Relaxed structures: I41/a SrAu2O4(110) on P-4m2 AlInP2(100) [zincblende (110)]

2 cells of SrAu2O4(110) on 4 of AlInP2(100), with [1-1-1] along [011]; the film is strained by +3.6% and −1.4% in the plane and −1.0% along its normal. The learned potential PET-MAD placed the film on the substrate, for up to three pairs of terminations. DFT then relaxed up to 6 Å on each side of the interface, with the rest of the substrate held and the rest of the film rigid, and the same atoms of each slab alone.

The interface (20 Al, 36 Au, 20 In, 72 O, 40 P and 18 Sr atoms), relaxed in r2SCAN+rVV10:
206
Lattice="3.9996 5.688 0 -11.9988 5.688 0 0 0 51.84" pbc="T T F"
P -6.004 3.938 6.532
P -2.005 3.937 6.532
P 1.995 3.937 6.532
P -6.004 9.625 6.532
In -8.005 5.266 7.114
In -4.005 5.266 7.114
In -0.006 5.266 7.114
In -8.005 10.954 7.114
Al -1.999 2.82 8.62
Al -9.998 8.508 8.62
Al -5.999 8.508 8.62
Al -1.999 8.508 8.62
P 0 1.528 8.67
P -7.999 7.216 8.67
P -4 7.216 8.67
P 0 7.216 8.67
P -5.998 4.105 10.663
P -1.998 4.105 10.663
P 2.001 4.105 10.663
In -7.997 5.67 10.71
In -3.997 5.67 10.71
In 0.002 5.67 10.71
P -5.998 9.793 10.663
In -7.997 11.358 10.71
P 0 1.55 12.678
Al -5.999 2.844 12.678
Al -2 2.844 12.678
Al 2 2.844 12.678
P -7.999 7.238 12.678
P -4 7.238 12.678
P 0 7.238 12.678
Al -5.999 8.532 12.678
In 0 0 14.678
P -5.999 4.138 14.678
P -2 4.138 14.678
P 2 4.138 14.678
In -7.999 5.688 14.678
In -4 5.688 14.678
In 0 5.688 14.678
P -5.999 9.826 14.678
P 0 1.55 16.678
Al -5.999 2.844 16.678
Al -2 2.844 16.678
Al 2 2.844 16.678
P -7.999 7.238 16.678
P -4 7.238 16.678
P 0 7.238 16.678
Al -5.999 8.532 16.678
In 0 0 18.677
P -5.999 4.138 18.677
P -2 4.138 18.677
P 2 4.138 18.677
In -7.999 5.688 18.677
In -4 5.688 18.677
In 0 5.688 18.677
P -5.999 9.826 18.677
Al -5.964 2.845 20.618
P -3.974 7.273 20.639
P 0 1.477 20.724
Al -1.963 2.811 20.655
Al 1.954 2.834 20.666
P -8.032 7.237 20.719
P 0.018 7.212 20.747
Al -6.004 8.526 20.684
P -5.981 4.368 22.453
P -1.937 4.117 22.622
In -3.865 5.728 22.644
P 1.963 4.102 22.681
In -8.161 5.673 22.718
P -6.073 9.736 22.718
In 3.964 5.671 22.815
In 0.006 5.734 22.868
Al -1.842 8.423 24.031
Al 1.828 2.637 24.537
P -3.809 7.416 24.563
Al -1.802 2.934 24.686
Al -5.895 8.561 24.817
P -0.033 1.368 24.923
P 0.094 7.442 24.867
P -7.701 6.943 24.95
Au -3.01 5.571 25.606
Au -8.362 8.93 25.968
O -2.069 3.75 26.212
O -6.048 9.533 26.213
O -7.802 6.006 26.252
O -0.095 6.962 26.343
O 0.496 4.233 27.304
Sr 2.058 6.225 27.262
Sr -3.893 9.052 27.29
O -5.499 7.044 27.398
O -8.895 9.78 27.77
O -2.876 6.846 27.885
Au -1.354 4.284 28.03
Au 1.589 2.767 28.123
Au -7.352 7.01 28.057
Au -4.382 5.587 28.171
O 0.061 1.516 28.566
O -5.935 4.316 28.583
O -3.194 4.13 28.847
O -9.24 6.96 28.811
Sr -0.931 7.701 29.142
Sr -6.883 10.594 29.146
O 1.478 6.727 29.559
O -4.544 9.579 29.568
O -0.813 5.135 29.747
O -6.855 8.015 29.703
Au -0.91 2.054 30.262
Au -6.915 4.882 30.265
Au 1.098 4.866 30.283
Au -4.933 7.718 30.279
O 3.018 4.572 30.783
O -3.018 7.42 30.803
O 0.686 3.038 31.017
O -5.333 5.886 31.017
Sr -2.917 4.881 31.315
Sr -8.915 7.723 31.32
O -4.572 2.789 31.606
O -10.572 5.633 31.606
O -1.889 2.591 31.925
O -7.889 5.435 31.925
Au 3.582 5.615 32.402
Au 0.583 7.037 32.404
Au -2.418 8.459 32.402
Au -5.416 9.881 32.404
O -0.942 5.797 32.882
O -6.942 8.641 32.882
O 1.74 5.598 33.204
O -4.259 8.442 33.204
Sr 0.082 3.483 33.494
Sr -5.917 6.327 33.494
O -3.499 5.311 33.798
O -9.498 8.155 33.798
O 0.166 0.953 34.036
O -5.834 3.797 34.036
Au -3.918 3.482 34.567
Au -9.917 6.325 34.567
Au -1.917 6.325 34.565
Au -7.917 9.169 34.565
O -1.999 3.166 35.092
O -7.999 6.01 35.092
O -0.337 7.34 35.334
O -6.337 10.184 35.334
Sr 2.087 6.326 35.637
Sr -3.913 9.17 35.637
O 0.427 4.211 35.929
O -5.572 7.055 35.929
O -2.889 6.857 36.249
O -8.889 9.701 36.249
Au 1.583 2.771 36.728
Au -1.418 4.193 36.726
Au -4.416 5.615 36.728
Au -7.417 7.037 36.726
O 0.057 1.531 37.206
O -5.942 4.375 37.206
O -3.259 4.176 37.528
O -9.259 7.02 37.528
Sr -0.918 7.749 37.817
Sr -6.917 10.593 37.817
O 1.501 6.733 38.122
O -4.498 9.577 38.122
O -0.834 5.219 38.36
O -6.833 8.063 38.36
Au -0.917 2.059 38.889
Au -6.917 4.903 38.889
Au 1.082 4.903 38.891
Au -4.918 7.747 38.891
O 3 4.588 39.416
O -2.999 7.432 39.416
O 0.663 3.074 39.657
O -5.337 5.918 39.657
Sr -2.933 4.915 40.006
Sr -8.932 7.759 40.006
O -4.588 2.796 40.239
O -10.587 5.64 40.239
O -1.905 2.597 40.538
O -7.905 5.441 40.538
Au 0.575 7.042 41.013
Au -5.425 9.886 41.013
Au 3.577 5.631 41.054
Au -2.422 8.475 41.054
O -0.953 5.808 41.472
O -6.953 8.652 41.472
O 1.732 5.613 41.821
O -4.268 8.457 41.821
Sr 0.016 3.491 42.198
Sr -5.983 6.335 42.198
O -3.479 5.35 42.503
O -9.479 8.194 42.503
O 0.141 0.978 42.685
O -5.858 3.822 42.685
Au -3.898 3.498 43.185
Au -9.897 6.342 43.185
Au -1.821 6.292 43.217
Au -7.821 9.136 43.217
O -2.015 3.12 43.549
O -8.015 5.964 43.549
O -0.245 7.331 43.854
O -6.245 10.175 43.854
Sr 2.023 6.483 44.135
Sr -3.976 9.327 44.135
O 0.221 4.463 44.541
O -5.778 7.307 44.541
O -2.566 6.837 44.981
O -8.565 9.681 44.981
Au 1.617 3.489 45.311
Au -4.383 6.333 45.311

The strained slab of I41/a SrAu2O4(110) alone (36 Au, 72 O and 18 Sr atoms), relaxed in r2SCAN+rVV10:
126
Lattice="3.9996 5.688 0 -11.9988 5.688 0 0 0 33.6" pbc="T T F"
O 0.205 7.249 6.761
O -2.196 4.706 7.291
Au -1.435 6.552 7.293
Au -7.538 8.942 7.349
O -8.301 7.062 7.36
O -6.235 10.343 7.686
Sr 2.011 6.277 8.069
Sr -4.096 9.253 8.138
O 0.415 4.331 8.352
O -5.685 7.171 8.388
O -3.032 6.975 8.503
O -8.958 9.718 8.543
Au 1.508 2.795 9.048
Au -4.499 5.67 8.998
Au -1.447 4.422 9.11
Au -7.521 7.069 9.206
O -0.043 1.599 9.507
O -6.005 4.39 9.521
O -3.313 4.291 9.837
O -9.375 7.068 9.951
Sr -6.907 10.665 10.173
Sr -0.955 7.817 10.278
O 1.458 6.718 10.493
O -4.535 9.55 10.54
O -0.836 5.099 10.918
O -6.846 7.95 10.917
Au -0.951 2.077 11.242
Au -6.932 4.894 11.258
Au 1.092 4.869 11.309
Au -4.916 7.698 11.315
O 3.028 4.592 11.777
O -2.977 7.418 11.791
O 0.667 3.037 12.028
O -5.321 5.862 12.028
Sr -2.922 4.892 12.361
Sr -8.921 7.748 12.38
O -4.563 2.781 12.629
O -10.562 5.625 12.629
O -1.88 2.583 12.948
O -7.88 5.427 12.948
Au 3.591 5.607 13.426
Au 0.593 7.029 13.427
Au -2.409 8.451 13.426
Au -5.407 9.873 13.427
O -0.933 5.788 13.906
O -6.933 8.632 13.906
O 1.749 5.59 14.227
O -4.25 8.434 14.227
Sr 0.091 3.475 14.517
Sr -5.908 6.319 14.517
O -3.489 5.303 14.822
O -9.489 8.147 14.822
O 0.175 0.945 15.059
O -5.824 3.789 15.059
Au -3.908 3.473 15.59
Au -9.908 6.317 15.59
Au -1.908 6.317 15.588
Au -7.907 9.161 15.588
O -1.99 3.158 16.115
O -7.99 6.002 16.115
O -0.328 7.332 16.357
O -6.327 10.176 16.357
Sr 2.096 6.318 16.66
Sr -3.904 9.162 16.66
O 0.436 4.203 16.952
O -5.563 7.047 16.952
O -2.88 6.849 17.272
O -8.879 9.693 17.272
Au -1.409 4.185 17.749
Au -7.408 7.029 17.749
Au 1.593 2.763 17.751
Au -4.407 5.607 17.751
O 0.067 1.522 18.229
O -5.933 4.367 18.229
O -3.25 4.168 18.551
O -9.249 7.012 18.551
Sr -0.908 7.741 18.84
Sr -6.908 10.585 18.84
O 1.51 6.725 19.145
O -4.489 9.569 19.145
O -0.825 5.211 19.383
O -6.824 8.055 19.383
Au -0.908 2.051 19.912
Au -6.907 4.895 19.912
Au 1.091 4.895 19.914
Au -4.908 7.739 19.914
O 3.009 4.58 20.439
O -2.99 7.424 20.439
O 0.672 3.066 20.681
O -5.327 5.91 20.681
Sr -2.924 4.906 21.029
Sr -8.923 7.75 21.029
O -4.578 2.788 21.262
O -10.578 5.632 21.262
O -1.896 2.589 21.561
O -7.896 5.433 21.561
Au 0.584 7.034 22.036
Au -5.415 9.878 22.036
Au 3.587 5.623 22.077
Au -2.413 8.467 22.077
O -0.944 5.8 22.495
O -6.943 8.644 22.495
O 1.741 5.605 22.845
O -4.258 8.449 22.845
Sr 0.026 3.483 23.221
Sr -5.974 6.327 23.221
O -3.47 5.341 23.527
O -9.469 8.185 23.527
O 0.151 0.97 23.708
O -5.849 3.814 23.708
Au -3.889 3.49 24.209
Au -9.888 6.334 24.209
Au -1.812 6.284 24.24
Au -7.811 9.128 24.24
O -2.006 3.112 24.572
O -8.005 5.956 24.572
O -0.236 7.323 24.878
O -6.236 10.167 24.878
Sr 2.033 6.474 25.159
Sr -3.967 9.318 25.159
O 0.231 4.455 25.564
O -5.769 7.299 25.564
O -2.557 6.829 26.005
O -8.556 9.673 26.005
Au 1.626 3.481 26.334
Au -4.373 6.325 26.334

The interface (20 Al, 36 Au, 20 In, 72 O, 40 P and 18 Sr atoms), relaxed in r2SCAN+rVV10:
206
Lattice="3.9996 5.688 0 -11.9988 5.688 0 0 0 53.76" pbc="T T F"
P -0.003 1.447 7.367
P -8.002 7.135 7.367
P -4.002 7.135 7.367
P -0.003 7.135 7.367
Al -2.002 2.474 8.042
Al -10.001 8.161 8.042
Al -6.002 8.162 8.042
Al -2.002 8.162 8.042
In 0.002 0.021 9.492
In -7.998 5.709 9.492
In -3.998 5.709 9.492
In 0.002 5.709 9.492
P -5.999 4.163 9.66
P -1.999 4.163 9.66
P 2 4.163 9.66
P -5.999 9.851 9.66
P 0.001 1.526 11.579
Al -1.998 2.829 11.637
P -7.998 7.214 11.579
P -3.999 7.214 11.579
P 0.001 7.214 11.579
Al -9.998 8.517 11.637
Al -5.998 8.517 11.637
Al -1.998 8.517 11.637
In 0 0 13.608
P -5.999 4.138 13.608
P -2 4.138 13.608
P 2 4.138 13.608
In -7.999 5.688 13.608
In -4 5.688 13.608
In 0 5.688 13.608
P -5.999 9.826 13.608
P 0 1.55 15.608
Al -5.999 2.844 15.608
Al -2 2.844 15.608
Al 2 2.844 15.608
P -7.999 7.238 15.608
P -4 7.238 15.608
P 0 7.238 15.608
Al -5.999 8.532 15.608
In 0 0 17.608
P -5.999 4.138 17.608
P -2 4.138 17.608
P 2 4.138 17.608
In -7.999 5.688 17.608
In -4 5.688 17.608
In 0 5.688 17.608
P -5.999 9.826 17.608
P 0 1.55 19.608
Al -5.999 2.844 19.608
Al -2 2.844 19.608
Al 2 2.844 19.608
P -7.999 7.238 19.608
P -4 7.238 19.608
P 0 7.238 19.608
Al -5.999 8.532 19.608
P -6.008 9.896 21.549
P -6.013 4.054 21.62
P -2.028 4.181 21.559
P 1.933 4.232 21.562
In -7.96 5.669 21.615
In -0.031 0.055 21.683
In -4.07 5.704 21.66
In -0.056 5.794 21.72
P -7.973 7.45 23.423
Al -2.134 2.93 23.543
Al -5.832 8.506 23.452
Al 1.998 2.982 23.551
Al -2.235 8.336 23.556
P -0.046 1.661 23.769
P -4.109 6.956 23.818
P -0.062 7.258 23.878
P -6.692 4.164 25.341
P -5.756 9.964 25.314
P -1.662 4.272 25.491
In -8.158 6.305 25.596
P 2.216 3.863 25.674
In -7.925 11.244 25.663
In 0.497 5.628 25.945
O -2.726 5.226 26.276
In -4.567 4.373 26.374
Au -1.341 2.352 26.642
Au -4.273 9.175 26.95
O -7.869 6.856 27.512
O -0.719 0.532 27.655
O 0.109 5.93 27.891
O -4.375 3.122 28.095
O -5.722 8.484 28.062
O -10.289 5.808 28.15
Sr -2.062 6.722 28.211
Sr -7.923 9.211 28.215
O -3.058 8.896 28.677
Au 0.572 1.577 28.83
Au -2.535 2.807 28.924
Au -5.572 4.487 29.084
Au -8.547 5.813 29.061
O -4.011 5.68 29.541
O 1.939 2.841 29.617
O -0.729 2.835 29.738
O -6.734 5.821 29.952
Sr 0.803 5.101 30.081
Sr -5.061 7.988 30.254
O -1.493 6.15 30.556
O -7.497 8.969 30.599
O -3.193 2.056 30.74
O -9.19 4.853 30.729
Au -7.112 10.841 31.249
Au -3.089 5.126 31.255
Au -9.113 7.973 31.286
Au -1.098 8.008 31.273
O 2.957 5.439 31.762
O -3.001 8.305 31.817
O -4.696 4.149 31.993
O -10.714 6.974 31.998
Sr -1.097 2.272 32.313
Sr -7.135 5.141 32.363
O 0.544 4.386 32.616
O -5.455 7.23 32.616
O -2.139 4.585 32.935
O -8.138 7.429 32.935
Au 2.39 4.405 33.413
Au -0.612 5.827 33.414
Au -3.61 7.249 33.413
Au -6.611 8.671 33.414
O 0.914 7.067 33.893
O -5.085 9.911 33.893
O -1.768 7.265 34.214
O -7.768 10.109 34.214
Sr -4.11 3.693 34.504
Sr -10.11 6.537 34.504
O -0.529 1.864 34.808
O -6.529 4.708 34.808
O 1.806 3.379 35.046
O -4.194 6.223 35.046
Au -0.11 3.694 35.577
Au -6.11 6.538 35.577
Au 1.889 6.538 35.575
Au -4.111 9.382 35.575
O -2.028 4.01 36.102
O -8.028 6.854 36.102
O 0.309 5.523 36.344
O -5.69 8.367 36.344
Sr -2.115 6.537 36.647
Sr -8.114 9.381 36.647
O -4.455 2.964 36.939
O -10.454 5.808 36.939
O 2.861 6.007 37.259
O -3.139 8.851 37.259
Au 0.388 1.561 37.738
Au -2.61 2.983 37.736
Au -5.611 4.405 37.738
Au -8.609 5.827 37.736
O 1.914 2.801 38.216
O -4.085 5.645 38.216
O -0.768 2.999 38.538
O -6.768 5.843 38.538
Sr 0.889 5.115 38.827
Sr -5.11 7.959 38.827
O -1.529 6.13 39.132
O -7.529 8.974 39.132
O -3.194 1.957 39.37
O -9.193 4.8 39.37
Au -3.111 5.116 39.899
Au -9.11 7.96 39.899
Au -1.11 7.96 39.901
Au -7.11 10.804 39.901
O 2.971 5.432 40.426
O -3.028 8.276 40.426
O -4.691 4.101 40.668
O -10.69 6.945 40.668
Sr -1.095 2.261 41.016
Sr -7.094 5.105 41.016
O 0.56 4.38 41.249
O -5.44 7.224 41.249
O -2.123 4.579 41.548
O -8.122 7.423 41.548
Au -0.603 5.822 42.023
Au -6.603 8.666 42.023
Au 2.394 4.389 42.064
Au -3.606 7.233 42.064
O 0.925 7.056 42.482
O -5.074 9.9 42.482
O -1.76 7.251 42.831
O -7.76 10.095 42.831
Sr -4.044 3.684 43.208
Sr -10.043 6.528 43.208
O -0.549 1.826 43.514
O -6.548 4.67 43.514
O 1.83 3.353 43.695
O -4.17 6.197 43.695
Au -0.13 3.677 44.196
Au -6.13 6.521 44.196
Au 1.793 6.571 44.227
Au -4.207 9.415 44.227
O -2.013 4.055 44.559
O -8.012 6.899 44.559
O 0.217 5.532 44.865
O -5.782 8.377 44.865
Sr -2.052 6.381 45.145
Sr -8.051 9.225 45.145
O -4.249 2.713 45.551
O -10.249 5.557 45.551
O 2.538 6.027 45.991
O -3.462 8.871 45.991
Au 0.355 0.843 46.321
Au -5.645 3.687 46.321
